Relaxed structures from a DFT study of the aqueous oxidation of the Si-Si bond of Si(OH)3-SiH3 (a cluster model of silicon) by H2O2; 1 further explicit water

They can include metastable forms and fragments. Learned potentials proposed many of the starting structures.

The reactants' complex (10 H, 6 O and 2 Si atoms, singlet), relaxed in B3LYP-D4 in a continuum of water:
18
pbc="F F F"
O -1.188 1.097 0.635
Si 0.235 0.316 0.897
O 1.217 0.899 -0.323
O 0.111 -1.315 0.76
Si 1.016 0.814 3.043
O -0.199 1.098 -2.701
O -1.44 0.644 -2.125
O -0.893 -1.999 -1.731
H -1.489 1.087 -0.303
H 2.082 0.482 -0.46
H -0.229 -1.671 -0.097
H 2.331 0.158 3.266
H 1.181 2.283 3.192
H 0.058 0.33 4.07
H 0.406 1.115 -1.917
H -1.332 -0.344 -2.11
H -1.637 -2.623 -1.757
H -0.232 -2.369 -2.339

The products' complex (10 H, 6 O and 2 Si atoms, singlet), relaxed in B3LYP-D4 in a continuum of water:
18
pbc="F F F"
O -0.889 1.44 1.35
Si 0.479 0.568 1.508
O 1.22 1.203 2.817
O 0.203 -1.022 1.775
Si 1.546 0.777 -1.456
O -0.987 -2.074 -0.47
O 1.418 0.724 0.182
O -2.294 0.388 -0.709
H -1.479 1.154 0.604
H 2.074 0.841 3.095
H -0.192 -1.523 1.023
H 1.237 -0.556 -2.03
H 2.937 1.156 -1.795
H 0.602 1.779 -2.009
H -1.544 -2.865 -0.393
H -0.356 -2.275 -1.181
H -1.897 -0.512 -0.75
H -2.08 0.797 -1.562

An intermediate (10 H, 6 O and 2 Si atoms, singlet), relaxed in B3LYP-D4 in a continuum of water:
18
pbc="F F F"
O 0.238 -2.086 0.875
Si -0.228 -0.516 0.556
O 1.195 -0.676 -0.901
O 0.765 0.652 1.214
Si -1.658 0 -1.238
O -1.583 -0.4 1.663
O -1.215 -0.713 3.048
O 2.247 1.594 -1.744
H 1.811 1.902 -2.555
H 1.603 0.186 -1.217
H 0.395 1.097 1.991
H -1.035 1.033 -2.109
H -2.99 0.508 -0.815
H -1.879 -1.213 -2.073
H -0.273 -2.524 1.572
H -1.403 0.13 3.497
H 2.083 2.297 -1.095
H 1.929 -1.269 -0.669
